Relaxed structures: amorphous SiO2/HfO2 with an oxide layer of 75% C and 25% Cs

Each slab has the added oxide between SiO2 below and HfO2 above. Learned potentials melted, quenched and relaxed it. DFT then relaxed only its middle, for up to 12 steps.

A slab (C6Cs2Hf24O109Si24), relaxed in r2SCAN:
165
Lattice="10.5 0 0 0 10.5 0 0 0 31" pbc="T T F"
O 1.498 8.148 5.467
O 4.139 8.991 5.597
O 9.318 9.075 5.569
O 6.758 9.815 5.836
O 3.448 6.298 5.887
Si 2.994 7.885 6.07
Si 0.307 8.926 6.258
O 0.81 10.486 6.361
Si 5.265 9.789 6.523
Si 8.231 9.89 6.495
O 5.073 0.924 6.697
O 8.931 0.849 6.886
O 4.364 3.748 6.927
O 0.397 2.699 7.139
Si 3.603 5.219 7.147
Si 0.012 1.104 7.25
Si 4.455 2.186 7.534
O 2.082 4.79 7.578
O 2.952 1.601 7.733
O 2.825 8.132 7.678
O 10.45 8.149 7.676
O 5.263 8.869 7.9
O 8.076 9.159 7.928
Si 1.056 3.74 8.248
O 4.382 6.175 8.255
O 8.307 6.559 8.347
Si 4.171 7.804 8.536
Si 9.045 8.014 8.506
O 0.596 0.721 8.748
O 5.297 2.321 8.933
O 6.665 4.502 9.048
Si 2.056 1.378 9.066
O 10.365 4.466 9.054
O 1.781 2.926 9.486
Si 7.568 5.767 9.546
Si 5.8 3.467 9.96
O 2.936 0.563 10.116
O 3.931 8.086 10.088
O 9.366 8.182 10.057
O 6.552 6.737 10.373
Si 10.055 4.479 10.643
O 8.651 5.274 10.672
O 7.615 9.71 10.669
O 4.49 3.997 10.843
O 6.309 9.643 10.998
O 6.805 3.072 11.198
O 9.836 3.058 11.451
O 0.774 5.188 11.464
Si 8.842 8.604 11.56
Si 2.966 0.577 11.724
Si 3.8 8.278 11.671
Si 6.463 6.916 11.988
O 2.297 7.87 12.103
O 1.43 0.532 12.173
O 3.884 9.831 12.192
O 9.402 10.026 12.204
O 3.603 1.929 12.309
Si 4.027 3.484 12.336
O 10.064 7.625 12.262
O 4.95 7.39 12.417
O 7.636 7.887 12.5
Si 6.814 3.846 12.647
O 6.748 5.456 12.666
Si 0.169 0.036 13.038
O 2.827 4.393 12.962
Si 1.29 4.97 12.987
Si 0.94 7.808 13.003
Si 9.69 2.885 13.072
O 5.355 3.463 13.316
O 8.12 3.26 13.445
Cs 6.506 0.155 13.723
O 10.057 1.42 13.684
O 0.256 3.945 13.725
O 1.25 6.388 13.823
O 0.782 9.229 13.869
O 5.703 8.464 15.944
Cs 3.363 6.754 16.089
O 7.788 5.445 16.348
C 6.662 5.468 16.338
O 2.468 9.945 16.466
O 0.147 1.417 16.722
O 4.995 1.893 16.959
C 6.089 8.873 17.03
O 8.473 1.779 17.118
O 6.769 10.004 17.152
C 9.777 2.013 17.301
C 2.602 0.137 17.389
C 4.76 2.884 17.716
O 3.655 3.457 17.938
Hf 6.829 1.292 18.105
O 10.01 2.974 18.202
O 5.885 8.228 18.163
O 2.773 0.82 18.308
O 5.864 3.26 18.364
O 3.069 8.415 18.97
O 5.637 0.339 19.56
O 7.74 2.271 19.73
O 1.06 5 19.775
O 1.071 7.691 19.76
O 8.268 7.675 19.778
C 2.374 7.949 19.828
O 8.215 10.202 19.807
O 0.681 10.321 19.782
Hf 2.92 3.945 19.936
O 4.694 5.185 19.926
Hf 6.576 8.911 19.954
Hf 9.933 3.62 20.058
O 8.132 4.766 20.058
Hf 9.851 8.954 20.267
O 1.533 2.597 20.418
Hf 6.29 3.666 20.42
O 4.306 2.656 20.586
O 2.823 7.471 21.024
Hf 1.06 0.907 21.329
Hf 4.773 0.862 21.371
Hf 8.061 1.041 21.4
O 9.766 2.153 21.413
Hf 1.019 6.202 21.417
Hf 8.153 6.312 21.355
O 6.381 7.442 21.379
Hf 4.655 6.407 21.456
O 9.91 7.448 21.686
O 2.916 0.094 21.794
O 6.409 2.201 21.832
O 2.829 4.997 21.814
O 9.942 4.915 21.86
O 6.362 5.02 21.934
O 6.427 10.094 21.869
O 9.803 10.144 21.924
O 1.137 0.879 23.542
O 4.622 0.872 23.537
O 8.142 0.874 23.541
O 1.139 6.128 23.537
O 4.639 6.124 23.54
O 8.12 6.127 23.542
O 1.133 3.605 23.739
O 4.631 3.595 23.723
O 8.127 3.601 23.729
O 4.635 8.848 23.731
O 1.137 8.851 23.729
O 8.139 8.851 23.739
Hf 2.885 4.718 24.02
Hf 6.377 4.721 24.024
Hf 9.88 4.716 24.022
Hf 2.886 9.969 24.022
Hf 6.385 9.962 24.021
Hf 9.889 9.97 24.028
Hf 1.133 2.133 25.126
Hf 4.629 2.132 25.118
Hf 8.13 2.135 25.12
Hf 1.137 7.385 25.12
Hf 4.635 7.381 25.124
Hf 8.134 7.38 25.126
O 2.881 0.841 25.498
O 6.38 0.841 25.484
O 9.887 0.842 25.499
O 2.887 3.283 25.549
O 6.377 3.281 25.549
O 9.876 3.282 25.548
O 2.887 6.091 25.492
O 6.38 6.089 25.502
O 9.882 6.091 25.488
O 2.884 8.533 25.55
O 6.384 8.531 25.551
O 9.889 8.531 25.551

A slab (C6Cs2Hf24O109Si24), relaxed in r2SCAN:
165
Lattice="10.5 0 0 0 10.5 0 0 0 31" pbc="T T F"
O 9.98 6.447 5.459
O 8.835 9.25 5.479
O 1.002 4.284 5.805
O 8.344 1.584 5.886
Si 9.176 7.733 6.097
O 3.7 4.014 6.222
O 8.813 4.104 6.2
O 4.013 0.08 6.26
O 2.123 1.965 6.325
Si 10.143 5.045 6.299
O 7.734 7.048 6.289
O 5.351 8.254 6.253
Si 8.335 0.041 6.408
O 6.27 3.27 6.471
Si 2.203 3.553 6.63
Si 7.845 2.907 6.721
O 1.362 9.98 6.684
O 6.756 10.362 6.748
O 5.545 5.747 6.84
Si 2.582 0.539 6.913
Si 5.262 9.753 6.876
Si 5.084 4.227 7.039
Si 6.294 7.138 6.97
O 10.095 8.07 7.394
O 9.394 0.018 7.663
Si 0.196 9.522 7.749
O 10.331 5.324 7.901
O 1.98 3.914 8.219
O 7.871 2.614 8.336
O 2.798 0.661 8.512
O 6.611 7.559 8.518
O 4.989 9.603 8.463
O 4.756 4.007 8.608
Si 0.583 4.335 8.948
O 10.26 2.956 9.121
O 0.914 9.46 9.198
Si 5.682 8.523 9.421
Si 8.731 2.922 9.636
O 4.475 7.523 9.812
Si 2.056 10.449 9.787
Si 4.491 3.588 10.171
O 8.307 4.306 10.424
O 0.874 4.975 10.404
O 9.023 7.786 10.379
O 1.201 1.041 10.638
O 8.541 1.666 10.613
O 3.468 4.729 10.643
O 3.942 2.1 10.712
O 6.324 9.357 10.658
O 3.022 9.509 10.729
O 5.873 3.694 10.988
Si 3.501 7.962 11.009
O 2.185 7.047 11.079
Si 2.175 5.431 11.272
C 9.578 7.844 11.39
Si 7.191 4.338 11.645
Si 1.058 1.477 12.193
Si 8.494 1.652 12.222
O 6.77 5.843 12.187
Si 6.344 9.9 12.206
Si 3.877 1.508 12.275
O 4.413 7.601 12.306
O 10.123 7.905 12.417
O 5.027 0.362 12.503
O 7.57 0.388 12.628
O 1.297 3.011 12.583
O 10.015 1.246 12.723
O 7.832 3.126 12.658
O 2.449 0.772 12.76
O 2.306 5.195 12.874
Si 5.828 7.031 13.038
O 6.598 8.526 13.057
O 3.866 2.875 13.184
Si 2.426 3.693 13.594
O 5.479 6.497 14.453
Cs 2.461 7.8 14.595
O 8.406 5.347 14.658
C 9.134 6.208 14.939
O 2.267 3.715 15.137
O 9.842 7.087 15.222
O 10.02 3.255 15.617
O 9.105 10.277 15.606
Cs 5.345 4.029 15.769
O 5.457 8.736 16.145
C 8.367 0.432 16.196
C 0.269 2.585 16.177
C 6.31 7.964 16.326
O 7.232 7.29 16.616
O 7.591 1.118 16.761
O 0.831 1.784 16.847
O 3.496 6.377 17.026
O 1.236 6.218 17.148
C 2.414 5.906 17.483
O 2.564 5.181 18.581
O 9.327 0.197 18.83
O 5.875 5.44 18.817
O 9.24 5.458 18.809
O 2.366 0.133 18.857
O 5.808 0.194 18.898
O 5.803 2.656 18.898
O 9.33 2.661 18.902
O 5.822 7.922 18.95
O 9.303 7.939 18.889
O 2.37 2.598 18.992
Hf 0.411 6.703 19.129
O 2.316 7.745 19.066
Hf 0.6 1.356 19.212
Hf 7.574 1.366 19.241
Hf 7.561 6.628 19.242
Hf 4.191 6.662 19.208
Hf 4.077 1.324 19.32
Hf 9.328 4.044 20.343
Hf 2.346 3.987 20.414
Hf 5.835 4.039 20.368
Hf 2.322 9.254 20.406
Hf 5.828 9.308 20.428
Hf 9.334 9.315 20.395
O 0.646 5.176 20.452
O 4.053 5.182 20.605
O 0.585 10.433 20.648
O 7.575 5.179 20.668
O 4.069 10.425 20.741
O 7.59 10.443 20.679
O 0.578 2.652 20.845
O 7.572 2.656 20.833
O 0.509 7.91 20.848
O 4.103 2.649 20.887
O 4.123 7.911 20.869
O 7.586 7.902 20.856
O 2.323 3.801 22.531
O 5.828 3.806 22.533
O 9.325 3.803 22.527
O 2.339 9.055 22.538
O 5.834 9.057 22.543
O 9.33 9.052 22.54
O 2.33 1.279 22.728
O 5.83 1.282 22.734
O 9.33 1.278 22.722
O 2.33 6.532 22.725
O 5.829 6.533 22.733
O 9.33 6.531 22.726
Hf 0.579 2.397 23.012
Hf 4.079 2.397 23.019
Hf 7.581 2.397 23.015
Hf 0.58 7.648 23.02
Hf 4.081 7.649 23.025
Hf 7.581 7.651 23.026
Hf 2.326 5.062 24.112
Hf 5.828 5.062 24.117
Hf 9.327 5.061 24.11
Hf 2.331 10.313 24.12
Hf 5.831 10.315 24.124
Hf 9.332 10.315 24.118
O 0.578 0.965 24.543
O 4.078 0.965 24.548
O 7.585 0.966 24.545
O 0.576 3.772 24.481
O 4.077 3.772 24.486
O 7.579 3.773 24.484
O 0.579 6.211 24.541
O 4.075 6.211 24.548
O 7.58 6.212 24.545
O 0.583 9.023 24.489
O 4.082 9.025 24.494
O 7.582 9.024 24.497

A slab (C6Cs2Hf24O109Si24), relaxed in r2SCAN:
165
Lattice="10.5 0 0 0 10.5 0 0 0 30" pbc="T T F"
O 6.786 10.088 5.056
O 4.285 0.281 5.249
O 1.712 0.873 5.184
O 9.535 0.22 5.261
O 4.627 8.132 5.315
O 7.779 2.079 5.615
O 3.583 2.873 5.608
O 4.343 5.45 5.563
O 2.183 6.984 5.631
Si 5.308 9.598 5.667
Si 8.001 0.454 5.794
Si 3.167 1.306 5.817
O 9.868 6.897 5.94
Si 0.483 0.132 5.996
Si 3.774 6.914 6.027
O 8.024 4.979 6.207
O 0.832 9.074 6.269
Si 4.42 4.039 6.391
Si 0.841 7.464 6.418
Si 7.532 3.424 6.539
O 5.934 3.531 6.597
Si 8.569 6.41 6.83
O 7.524 7.674 7.072
O 5.565 9.463 7.264
O 7.997 10.326 7.323
O 0.487 0.898 7.443
O 3.092 1.121 7.422
O 3.866 6.94 7.671
Si 7.041 9.083 7.825
O 8.294 2.97 7.891
O 3.903 4.361 7.905
O 1.005 6.893 7.942
O 9.058 6.115 8.34
Si 1.804 0.98 8.387
Si 3.947 5.738 8.778
Si 10.371 6.664 9.071
O 2.099 10.069 9.156
Si 7.751 2.654 9.394
O 6.97 8.957 9.432
O 1.653 2.096 9.549
O 5.303 6.011 9.682
O 6.315 2.145 9.764
O 10.262 8.113 9.828
O 2.786 5.564 9.908
O 8.161 4.113 10.123
O 8.725 1.559 10.25
O 0.156 5.597 10.244
O 4.503 9.514 10.315
Si 2.946 9.814 10.497
Si 6.049 9.274 10.728
Si 2.031 2.046 11.131
Si 0.491 8.485 11.217
O 2.155 8.529 11.175
Si 5.558 6.26 11.27
O 2.856 0.657 11.431
O 2.953 3.34 11.447
Si 2.888 4.957 11.419
Si 7.741 1.338 11.55
O 6.696 0.013 11.589
O 5.912 7.844 11.587
Si 7.904 4.279 11.679
O 0.099 9.915 11.747
Si 0.079 5.706 11.848
O 6.79 5.449 11.948
O 4.193 5.729 12.048
O 0.715 1.965 12.084
O 7.411 2.837 12.281
O 0.04 7.301 12.273
O 9.309 4.858 12.412
O 1.577 5.282 12.353
Si 10.409 0.692 12.752
O 8.794 0.863 12.76
O 4.435 2.051 13.68
C 4.479 0.906 13.806
O 7.749 7.332 13.999
O 4.538 10.252 13.982
O 0.406 0.303 14.224
C 6.681 6.92 14.218
Cs 2.318 7.883 14.194
O 5.615 6.558 14.523
O 1.367 2.343 14.652
C 0.884 1.457 15.243
O 8.998 2.65 15.288
C 8.688 3.773 15.308
Cs 8.168 10.052 15.311
O 8.373 4.891 15.373
O 0.532 0.992 16.352
O 5.534 1.683 16.439
O 0.164 5.236 16.449
O 0.122 7.517 16.417
O 5.411 3.964 16.476
C 5.093 2.8 16.832
C 10.282 6.373 16.824
O 4.354 2.718 17.96
O 9.6 6.391 17.988
O 9.718 2.839 18.233
O 4.461 6.448 18.238
O 9.736 9.882 18.232
O 1.717 2.868 18.295
O 6.948 6.404 18.296
O 4.498 9.786 18.262
O 6.975 9.806 18.29
O 1.731 9.853 18.303
O 1.597 6.36 18.45
Hf 0.417 1.113 18.53
O 6.843 2.873 18.485
Hf 0.467 4.484 18.536
Hf 5.722 4.752 18.504
Hf 5.721 0.973 18.579
Hf 0.475 8.236 18.562
Hf 5.631 8.107 18.711
Hf 3.058 2.844 19.794
Hf 8.343 2.864 19.78
Hf 3.066 6.349 19.782
Hf 8.314 6.358 19.805
Hf 3.091 9.863 19.787
Hf 8.371 9.861 19.779
O 4.24 4.54 19.874
O 9.499 4.676 19.941
O 9.482 1.111 20.024
O 4.251 1.15 19.979
O 9.5 8.053 19.968
O 4.229 8.103 20.138
O 6.972 1.03 20.243
O 1.701 1.117 20.222
O 6.961 4.698 20.244
O 1.718 8.162 20.247
O 1.725 4.546 20.255
O 6.958 8.101 20.27
O 2.859 2.862 21.919
O 8.11 2.858 21.915
O 2.86 6.361 21.917
O 8.109 6.357 21.916
O 2.859 9.859 21.918
O 8.108 9.857 21.916
O 0.331 2.858 22.114
O 5.582 2.857 22.113
O 0.331 6.36 22.113
O 5.58 6.357 22.111
O 0.331 9.86 22.113
O 5.58 9.858 22.111
Hf 1.443 1.109 22.402
Hf 6.693 1.108 22.398
Hf 1.444 4.611 22.402
Hf 6.694 4.608 22.398
Hf 1.445 8.11 22.401
Hf 6.693 8.108 22.398
Hf 4.108 2.858 23.503
Hf 9.356 2.857 23.502
Hf 4.107 6.357 23.502
Hf 9.356 6.357 23.501
Hf 4.107 9.857 23.502
Hf 9.357 9.857 23.502
O 0.002 1.107 23.925
O 2.81 1.111 23.876
O 5.252 1.108 23.924
O 8.059 1.111 23.873
O 0.001 4.608 23.924
O 2.81 4.614 23.877
O 5.252 4.607 23.924
O 8.06 4.609 23.874
O 0.002 8.108 23.925
O 2.81 8.111 23.877
O 5.253 8.107 23.921
O 8.059 8.109 23.873

A slab (C6Cs2Hf24O109Si24), relaxed in r2SCAN:
165
Lattice="10.5 0 0 0 10.5 0 0 0 30" pbc="T T F"
O 10.209 9.089 5.141
O 7.659 10.104 5.132
O 9.969 1.146 5.229
O 5.818 1.536 5.246
O 5.078 9.391 5.207
O 4.571 6.675 5.323
O 2.568 8.235 5.342
O 1.618 2.688 5.492
Si 6.171 0 5.708
O 4.926 4.071 5.693
O 2.42 5.132 5.733
Si 9.177 10.267 5.662
Si 4.148 8.184 5.796
O 7.561 3.459 5.881
Si 1.2 8.951 5.856
O 1.77 10.483 5.868
Si 0.911 1.338 5.998
Si 6.017 2.934 6.086
Si 4.015 5.354 6.111
Si 1.333 4.062 6.327
O 10.188 4.301 6.333
Si 8.727 3.839 6.971
O 0.701 8.116 7.16
O 6.209 0.022 7.338
O 9.097 10.41 7.302
O 4.386 8.223 7.419
O 0.667 1.459 7.598
O 5.759 2.565 7.656
O 4.184 5.686 7.72
O 1.819 3.884 7.848
O 8.077 5.046 7.832
O 8.884 2.545 7.944
Si 9.695 1.157 8.188
Si 5.887 1.155 8.447
Si 4.749 7.035 8.479
O 6.361 6.863 8.689
Si 0.97 7.788 8.695
O 1.43 6.239 8.903
Si 7.338 5.632 9.136
O 2.153 8.83 9.096
Si 1.744 4.679 9.23
O 4.534 0.779 9.256
O 7.034 1.294 9.594
O 9.845 0.75 9.72
O 10.271 8.099 9.736
O 6.353 4.633 9.972
O 4.107 7.422 9.953
O 0.561 3.974 10.093
O 3.111 4.447 10.073
O 8.558 5.97 10.147
Si 2.928 8.457 10.463
Si 4.244 0.693 10.853
Si 7.005 1.379 11.223
O 3.492 9.799 11.162
Si 9.851 0.676 11.331
O 3.489 2.051 11.289
Si 0.138 8.215 11.334
O 1.755 7.828 11.444
Si 3.354 3.665 11.481
Si 6.32 4.349 11.576
O 5.65 0.611 11.678
Si 0.467 3.591 11.675
Si 8.843 5.81 11.742
O 8.3 0.646 11.822
O 6.983 2.888 11.784
O 10.498 9.766 11.789
O 0.074 2.024 11.883
O 4.759 4.283 12.075
O 9.626 7.2 12.123
O 9.794 4.576 12.216
O 1.956 3.862 12.316
O 7.311 5.457 12.309
Cs 6.251 8.543 13.608
O 2.467 9.459 14.281
C 1.985 8.43 14.527
O 10.288 0.273 14.575
O 1.505 7.387 14.71
O 3.902 2.534 14.922
C 9.851 1.204 15.111
C 4.934 2.068 15.136
O 8.527 8.112 15.123
O 6.027 1.656 15.189
O 9.434 2.165 15.609
O 4.92 6.017 15.595
O 4.992 9.536 15.902
C 8.427 8.775 16.172
O 7.783 9.947 16.153
C 4.11 5.595 16.308
C 4.47 9.027 16.924
O 3.297 5.11 16.98
O 3.424 8.307 16.998
O 8.927 8.382 17.287
Hf 6.424 0.432 17.385
Cs 8.606 5.008 17.358
O 4.598 1.279 17.488
O 7.459 1.975 18.012
O 5.066 9.257 18.086
O 7.223 7.057 19.036
O 9.961 10.324 19.045
Hf 3.513 1.612 19.093
O 2.202 3.205 19.061
O 4.756 3.479 19.084
O 4.606 6.543 19.12
O 2.131 6.707 19.127
O 7.298 10.143 19.089
O 2.51 10.242 19.117
O 9.825 3.142 19.325
Hf 3.409 8.311 19.262
O 9.813 6.582 19.446
Hf 8.751 8.319 19.366
Hf 8.805 1.427 19.486
Hf 3.383 4.963 19.561
O 4.932 1.252 20.449
Hf 6.088 6.697 20.543
Hf 0.836 3.026 20.608
Hf 0.8 6.867 20.635
Hf 0.884 10.243 20.559
Hf 5.962 3.337 20.689
O 4.883 8.576 20.658
Hf 6.115 10.132 20.732
O 10.195 8.597 20.877
O 2.212 1.501 21.035
O 7.405 1.579 21.038
O 1.801 4.936 21.033
O 7.225 4.881 20.965
O 2.203 8.464 21.032
O 10.2 1.352 21.061
O 4.635 4.915 21.124
O 7.448 8.477 21.135
O 0.974 3.211 22.749
O 6.225 3.214 22.753
O 0.979 6.714 22.752
O 6.228 6.712 22.752
O 0.977 10.216 22.752
O 6.228 10.215 22.754
O 8.753 3.212 22.949
O 3.506 6.712 22.95
O 8.756 6.713 22.947
O 3.506 10.213 22.95
O 3.503 3.213 22.951
O 8.754 10.213 22.956
Hf 2.392 1.462 23.235
Hf 7.642 1.463 23.238
Hf 2.392 4.963 23.236
Hf 7.642 4.963 23.236
Hf 2.394 8.463 23.236
Hf 7.643 8.462 23.238
Hf 4.978 3.212 24.34
Hf 10.229 3.211 24.337
Hf 4.98 6.711 24.339
Hf 10.228 6.711 24.337
Hf 4.979 10.213 24.339
Hf 10.232 10.212 24.34
O 1.027 1.464 24.709
O 6.276 1.464 24.711
O 1.024 4.962 24.707
O 6.275 4.962 24.709
O 1.026 8.464 24.708
O 6.276 8.461 24.71
O 3.834 1.463 24.762
O 9.086 1.464 24.764
O 3.833 4.963 24.765
O 9.084 4.963 24.76
O 3.836 8.463 24.761
O 9.085 8.46 24.764

A slab (C6Cs2Hf24O109Si24), relaxed in r2SCAN:
165
Lattice="10.5 0 0 0 10.5 0 0 0 31" pbc="T T F"
O 7.376 3.233 5.259
O 6.539 0.26 5.667
Si 7.037 1.801 6.044
O 9.09 5.178 6.159
O 6.461 5.6 6.213
Si 7.638 4.477 6.3
O 8.537 1.467 6.572
O 10.352 9.984 6.629
O 4.227 7.091 6.673
O 6.605 8.215 6.732
O 5.668 2.308 6.784
O 0.634 2.072 6.853
O 10.481 7.232 6.887
Si 6.073 9.755 6.884
Si 5.798 6.813 7.042
O 4.453 9.65 7.021
Si 9.944 0.983 7.159
O 3.15 3.108 7.249
O 2.06 8.692 7.154
O 0.946 4.693 7.261
Si 10.15 5.696 7.285
Si 0.469 8.68 7.405
Si 3.575 8.362 7.491
Si 1.544 3.213 7.59
O 7.687 3.846 7.798
Si 4.573 2.698 7.91
O 6.627 10.364 8.3
O 5.784 6.479 8.65
O 9.738 0.863 8.759
O 5.279 3.87 8.825
O 9.519 5.755 8.778
O 4.537 1.378 8.866
O 0.088 8.867 8.987
O 3.736 7.984 9.08
O 1.504 2.949 9.178
Si 6.876 3.673 9.183
Si 5.978 0.838 9.431
O 6.96 2.123 9.687
Si 4.732 6.926 9.831
Si 10.427 10.294 9.754
O 1.447 0.341 9.997
O 7.607 4.665 10.246
Si 8.981 5.572 10.284
Si 1.714 1.899 10.371
O 3.848 5.785 10.632
O 5.774 0.058 10.816
O 3.17 2.058 11.045
O 5.639 7.624 10.968
O 10.161 4.863 11.148
O 8.699 6.985 11.057
O 9.503 10.264 11.062
O 0.583 2.283 11.445
Si 3.51 5.462 12.217
Si 5.883 0.148 12.426
O 1.882 5.576 12.503
Si 3.58 2.334 12.587
Si 0.297 5.117 12.619
Si 5.647 7.611 12.591
Si 9.038 10.398 12.61
O 3.935 3.937 12.667
Si 8.691 7.31 12.667
O 7.474 0.39 12.788
O 4.863 1.351 12.935
O 4.428 6.582 13.029
O 5.434 9.187 13.041
Si 0.61 2.185 13.055
O 7.121 7.129 13.125
O 9.113 8.832 13.1
O 9.817 6.267 13.3
O 10.043 0.966 13.37
O 2.21 1.976 13.455
O 0.196 3.722 13.503
O 2.225 9.579 14.446
C 2.996 10.238 15.011
O 3.789 0.373 15.569
O 4.345 7.876 16.007
O 0.301 1.335 16.259
O 7.301 5.34 16.357
Cs 10.214 4.69 16.527
C 3.595 7.152 16.514
O 10.393 8.495 16.532
O 4.181 3.376 16.581
O 2.791 6.449 16.976
C 0.839 8.974 16.999
Cs 7.177 9.27 16.951
C 4.829 2.57 17.076
C 0.288 1.684 17.44
C 7.262 6.068 17.353
O 1.81 9.429 17.433
O 5.514 1.733 17.53
O 6.119 6.475 17.87
O 8.414 6.53 17.867
O 9.642 1.89 18.079
O 1.384 1.962 18.11
O 0.336 5.348 19.638
O 3.758 7.839 19.615
O 0.332 7.876 19.61
O 3.849 0.089 19.682
O 7.254 0.073 19.651
O 3.878 2.585 19.668
O 7.214 2.567 19.719
O 3.743 5.371 19.722
O 7.283 7.888 19.746
O 0.282 0.296 19.844
Hf 2.193 1.308 19.906
Hf 8.893 1.315 19.923
O 7.308 5.356 19.874
Hf 5.557 6.642 19.946
Hf 8.991 6.701 19.932
Hf 5.538 1.439 20.095
Hf 2.063 6.709 20.065
O 1.848 2.908 21.09
O 9.255 2.907 21.101
Hf 3.79 4.018 21.171
Hf 7.299 3.978 21.23
Hf 3.808 9.222 21.198
Hf 7.281 9.235 21.237
Hf 0.291 9.279 21.203
Hf 0.29 4.2 21.271
O 5.513 8.107 21.448
O 9.076 8.151 21.428
O 5.523 2.869 21.543
O 2.039 8.124 21.487
O 5.501 5.378 21.648
O 5.552 0.145 21.683
O 2.107 0.156 21.655
O 8.966 0.172 21.668
O 2.043 5.433 21.695
O 9.082 5.436 21.685
O 7.292 4.262 23.348
O 3.798 9.509 23.349
O 0.295 4.257 23.354
O 3.789 4.258 23.352
O 0.29 9.508 23.351
O 7.288 9.51 23.351
O 3.795 1.533 23.544
O 7.293 1.538 23.535
O 0.295 6.783 23.546
O 3.792 6.785 23.542
O 7.292 6.785 23.543
O 0.291 1.533 23.55
Hf 2.042 0.42 23.834
Hf 5.544 0.418 23.833
Hf 9.04 0.42 23.834
Hf 2.043 5.668 23.838
Hf 5.541 5.67 23.833
Hf 9.042 5.671 23.834
Hf 0.292 3.006 24.938
Hf 3.794 3.002 24.935
Hf 7.292 3.004 24.93
Hf 0.292 8.254 24.934
Hf 3.794 8.254 24.933
Hf 7.291 8.255 24.935
O 2.042 4.296 25.312
O 5.541 4.295 25.304
O 9.04 4.298 25.305
O 2.042 9.547 25.302
O 5.542 9.546 25.309
O 9.037 9.547 25.306
O 2.044 1.855 25.361
O 5.547 1.853 25.358
O 9.037 1.856 25.361
O 2.044 7.106 25.361
O 5.541 7.104 25.36
O 9.042 7.106 25.36

A slab (C6Cs2Hf24O109Si24), relaxed in r2SCAN:
165
Lattice="10.5 0 0 0 10.5 0 0 0 31" pbc="T T F"
O 6.931 1.698 5.496
O 6.355 4.455 5.726
O 7.755 9.486 5.72
O 8.863 3.273 5.845
O 6.727 7.056 5.995
Si 7.271 3.165 6.14
O 9.401 7.14 6.083
Si 6.895 0.259 6.298
O 0.881 2.665 6.333
O 5.298 10.439 6.3
O 4.234 6.1 6.41
Si 8.002 7.991 6.382
Si 5.842 5.8 6.541
O 1.516 6.285 6.549
O 3.029 1.208 6.918
O 3.01 3.944 6.94
Si 10.006 3.238 6.982
Si 2.876 5.554 7.134
Si 10.464 6.344 7.089
Si 2.219 2.569 7.252
O 10.113 4.796 7.428
Si 4.367 0.51 7.503
O 7.133 3.147 7.753
O 7.339 0.576 7.856
O 8.03 8.326 7.966
O 6.109 5.636 8.128
O 9.803 2.257 8.301
O 5.075 1.674 8.406
O 10.271 7.116 8.513
O 4.183 9.731 8.465
Si 6.678 1.872 8.623
O 2.779 5.827 8.734
O 1.797 2.549 8.832
Si 8.895 7.682 9.171
Si 0.436 1.925 9.479
Si 6.199 6.401 9.557
O 5.107 7.602 9.579
O 0.817 0.398 9.846
O 7.777 6.726 9.883
Si 4.411 9.06 9.935
O 7.086 1.952 10.155
O 9.397 8.81 10.159
Si 2.57 5.559 10.283
O 2.923 9.221 10.599
O 3.418 4.227 10.728
O 5.828 5.357 10.743
O 1.007 5.561 10.72
O 10.421 2.686 10.833
O 5.643 9.637 10.902
Si 1.742 10.324 11.13
O 3.208 6.715 11.275
Si 4.796 4.459 11.572
Si 6.864 2.211 11.727
Si 9.638 8.743 11.741
O 2.442 0.935 11.948
O 5.528 3.088 11.982
O 0.517 9.539 12.021
Si 9.773 3.095 12.242
Si 0.4 5.901 12.199
Si 6.6 9.763 12.218
O 8.178 2.942 12.26
O 9.951 7.209 12.252
O 8.136 9.187 12.283
O 6.684 0.842 12.544
O 10.018 4.64 12.641
Si 3.214 6.38 12.86
O 4.3 5.159 12.988
O 1.68 5.993 13.241
O 0.005 2.206 13.442
O 5.797 9.084 13.461
O 3.668 7.543 13.859
Cs 3.245 2.363 13.974
Si 4.748 8.531 14.514
C 10.155 2.331 14.748
O 9.516 9.877 14.828
O 3.786 9.835 15.038
O 9.091 2.795 15.094
C 10.424 9.208 15.187
O 0.616 1.91 15.541
O 0.838 8.515 15.515
C 9.093 5.497 15.643
O 7.98 5.771 15.556
O 10.218 5.274 15.75
O 5.45 7.932 15.818
C 3.36 10.01 16.271
O 6.167 2.744 16.389
O 2.96 0.718 16.56
C 7.052 2.183 16.895
Cs 2.246 6.267 17.054
O 3.435 9.154 17.197
O 8.109 8.428 17.293
O 7.912 1.614 17.408
Hf 0.974 1.61 17.525
Hf 6.082 8.66 17.547
O 5.576 10.498 17.731
O 0.023 10.433 17.79
O 10.461 3.131 18.186
O 9.974 7.63 18.248
C 8.692 7.665 18.173
O 2.716 2.624 18.345
Hf 3.952 0.829 18.588
O 7.973 6.976 18.968
O 5.326 7.995 19.192
O 2.011 0.363 19.256
Hf 0.382 9.261 19.353
O 4.97 2.262 19.499
O 1.825 7.884 19.569
Hf 10.116 3.474 20.053
O 9.278 1.632 20.185
Hf 2.942 3.576 20.169
O 1.256 4.806 20.237
O 9.047 9.014 20.271
O 3.673 5.325 20.42
O 8.973 4.981 20.57
O 4.141 10.412 20.62
O 1.219 2.429 21.04
Hf 2.132 6.585 21.004
Hf 8.854 6.881 20.992
Hf 5.412 8.573 21.021
O 6.704 10.243 21.03
Hf 5.602 1.462 21.227
Hf 8.729 0.255 21.333
Hf 2.121 0.659 21.291
O 0.412 10.236 21.324
O 3.685 2.321 21.718
O 0.218 7.282 21.671
O 7.099 7.604 21.697
O 3.691 7.808 21.735
O 7.296 2.199 21.781
O 8.979 1.048 23.345
O 1.981 1.054 23.348
O 5.484 1.055 23.348
O 1.976 6.303 23.346
O 5.482 6.305 23.343
O 8.985 6.298 23.344
O 1.982 3.579 23.537
O 5.481 3.581 23.534
O 8.981 3.574 23.54
O 1.982 8.829 23.537
O 5.481 8.831 23.535
O 8.983 8.825 23.537
Hf 0.232 2.46 23.829
Hf 3.731 2.464 23.829
Hf 7.23 2.461 23.83
Hf 0.231 7.709 23.83
Hf 3.73 7.715 23.826
Hf 7.23 7.712 23.825
Hf 1.981 5.047 24.928
Hf 5.481 5.048 24.925
Hf 8.981 5.046 24.928
Hf 1.982 10.296 24.929
Hf 5.482 10.297 24.928
Hf 8.981 10.294 24.928
O 0.229 1.086 25.3
O 3.732 1.088 25.3
O 7.232 1.088 25.304
O 0.229 6.337 25.305
O 3.73 6.339 25.296
O 7.231 6.339 25.296
O 0.233 3.895 25.355
O 3.732 3.898 25.354
O 7.228 3.898 25.355
O 0.232 9.145 25.356
O 3.732 9.147 25.356
O 7.23 9.146 25.351
